Relaxed structures from a DFT study of these cases:
- the reaction C6H9* + H2 → hexyne + H* at a full inhibitor layer of 3-hexyne (bound by hexyne → C6H9* + ½ H2; 2.7 per nm²) on bare Cu(111)
- H2 adsorbed on a full inhibitor layer of 3-hexyne (bound by hexyne → C6H9* + ½ H2; 2.7 per nm²) on bare Cu(111)

They can include metastable forms and reference structures, such as a clean host or a free molecule. Learned potentials proposed many of the starting structures, and made any amorphous part.

A slab (C18Cu108H28), relaxed in r2SCAN+rVV10 with the first 54 atoms held:
154
Lattice="13.0813 0 0 -6.5407 11.3288 0 0 0 27.5" pbc="T T F"
Cu 2.907 0 6
Cu 7.267 0 6
Cu 11.628 0 6
Cu 0.727 1.259 6
Cu 5.087 1.259 6
Cu 9.448 1.259 6
Cu -1.454 2.518 6
Cu 2.907 2.518 6
Cu 7.267 2.518 6
Cu 0.727 3.776 6
Cu 5.087 3.776 6
Cu 9.448 3.776 6
Cu -1.454 5.035 6
Cu 2.907 5.035 6
Cu 7.267 5.035 6
Cu -3.634 6.294 6
Cu 0.727 6.294 6
Cu 5.087 6.294 6
Cu -1.454 7.552 6
Cu 2.907 7.552 6
Cu 7.267 7.552 6
Cu -3.634 8.811 6
Cu 0.727 8.811 6
Cu 5.087 8.811 6
Cu -5.814 10.07 6
Cu -1.454 10.07 6
Cu 2.907 10.07 6
Cu 1.454 0 8.056
Cu 5.814 0 8.056
Cu 10.174 0 8.056
Cu -0.727 1.259 8.056
Cu 3.634 1.259 8.056
Cu 7.994 1.259 8.056
Cu 1.454 2.518 8.056
Cu 5.814 2.518 8.056
Cu 10.174 2.518 8.056
Cu -0.727 3.776 8.056
Cu 3.634 3.776 8.056
Cu 7.994 3.776 8.056
Cu -2.907 5.035 8.056
Cu 1.454 5.035 8.056
Cu 5.814 5.035 8.056
Cu -0.727 6.294 8.056
Cu 3.634 6.294 8.056
Cu 7.994 6.294 8.056
Cu -2.907 7.552 8.056
Cu 1.454 7.552 8.056
Cu 5.814 7.552 8.056
Cu -5.087 8.811 8.056
Cu -0.727 8.811 8.056
Cu 3.634 8.811 8.056
Cu -2.907 10.07 8.056
Cu 1.454 10.07 8.056
Cu 5.814 10.07 8.056
Cu 2.167 1.226 10.129
Cu 10.9 1.246 10.139
Cu -0.009 2.508 10.079
Cu 4.364 2.489 10.093
Cu 8.738 2.483 10.108
Cu 2.169 3.754 10.07
Cu 6.533 3.789 10.088
Cu 10.889 3.755 10.123
Cu -0.011 5.027 10.086
Cu 4.345 5.04 10.091
Cu 8.692 5.034 10.085
Cu -2.199 6.282 10.068
Cu 2.168 6.279 10.08
Cu 6.52 6.285 10.131
Cu -0.008 7.537 10.085
Cu 4.36 7.546 10.121
Cu 8.698 7.543 10.099
Cu -2.168 8.802 10.09
Cu 2.18 8.814 10.074
Cu 6.525 8.781 10.127
Cu -4.342 10.066 10.085
Cu -0.001 10.075 10.122
Cu -2.157 11.315 10.096
Cu 6.528 11.313 10.089
Cu 8.704 0.019 10.169
Cu 6.535 1.253 10.154
Cu 4.383 10.063 10.157
Cu 0.705 1.256 12.146
Cu 2.867 2.54 12.103
Cu 7.28 2.553 12.115
Cu 0.728 3.807 12.102
Cu 5.042 3.777 12.081
Cu 9.438 3.818 12.127
Cu 2.846 5.008 12.121
Cu -1.451 5.065 12.119
Cu -3.581 6.299 12.116
Cu 0.711 6.276 12.147
Cu -1.438 7.509 12.12
Cu 2.845 7.51 12.092
Cu -3.616 8.776 12.107
Cu 0.733 8.756 12.097
Cu 2.887 10.014 12.103
Cu -5.747 10.052 12.064
Cu 5.057 1.362 12.222
Cu -1.425 2.63 12.181
Cu 7.237 5.085 12.247
Cu 4.974 6.205 12.204
Cu 7.372 7.546 12.215
Cu 5.075 8.765 12.244
Cu -1.487 9.948 12.172
Cu 5.137 11.22 12.235
Cu -3.592 11.327 12.175
Cu 9.499 1.226 12.281
Cu 0.714 11.311 12.267
H 8.001 3.757 13.054
C -2.198 11.261 13.649
C 5.692 0.062 13.686
C -0.652 1.377 13.673
C 6.515 6.37 13.714
C 5.618 7.393 13.712
C 11.098 1.197 13.764
C 9.884 1.256 14.419
C 5.07 8.468 14.389
C 0.334 11.245 14.387
H 3.992 8.468 14.543
H 9.441 0.301 14.687
H 7.385 0.829 14.674
H 1.054 2.18 14.668
H 5.856 3.825 14.716
H 0.145 9.13 14.749
H 9.908 3.369 14.83
H -3.997 11.012 14.805
C 0.232 1.501 14.909
H 6.918 9.423 14.923
H 3.371 2.085 15.044
H 7.862 5.301 15.008
C -2.947 11.261 14.975
H 0.697 0.527 15.085
H 8.339 2.614 15.105
C 6.855 5.722 15.053
H 1.741 9.777 15.13
C 9.418 2.461 15.19
C 0.67 9.997 15.156
C 5.884 9.367 15.273
H 5.468 10.376 15.295
C 5.856 4.639 15.449
H 4.841 5.041 15.492
H -2.528 10.458 15.595
C 3.716 1.272 15.691
H 6.862 6.508 15.818
H 4.756 1.479 15.951
H -0.933 2.955 16.013
C -0.477 1.975 16.17
H 0.381 10.113 16.208
H 9.655 2.338 16.253
H 5.892 8.988 16.303
H 6.107 4.221 16.427
H 11.821 1.279 16.476
H 3.122 1.283 16.608
H 0.24 2.061 16.989
